Relaxed crystal structures

Sr3P3N7 (P2/c), relaxed in r2SCAN:
{"group": "P2/c", "cell": {"a": 6.897, "b": 7.439, "c": 7.09, "beta": 104.86}, "sites": [["Sr", "2e", 0, 0.0387, 0.25], ["Sr", "4g", 0.2371, 0.3964, 0.9497], ["P", "2f", 0.5, 0.1313, 0.25], ["P", "4g", 0.3257, 0.2068, 0.5754], ["N", "2f", 0.5, 0.7004, 0.25], ["N", "4g", 0.1094, 0.283, 0.5694], ["N", "4g", 0.3267, 0.014, 0.0996], ["N", "4g", 0.3826, 0.2669, 0.3667]]}

Mg2InPN4 (Pc), relaxed in r2SCAN:
{"group": "Pn", "cell": {"a": 6.547, "b": 5.604, "c": 5.233, "beta": 89.84}, "sites": [["In", "2a", 0.247, 0.1732, 0], ["Mg", "2a", 0.7535, 0.1806, 0.0014], ["Mg", "2a", 0.0011, 0.3512, 0.5032], ["P", "2a", 0.0006, 0.6757, 0.9949], ["N", "2a", 0.9942, 0.3974, 0.1039], ["N", "2a", 0.0064, 0.6794, 0.6797], ["N", "2a", 0.2128, 0.8056, 0.1051], ["N", "2a", 0.7889, 0.8183, 0.0883]]}
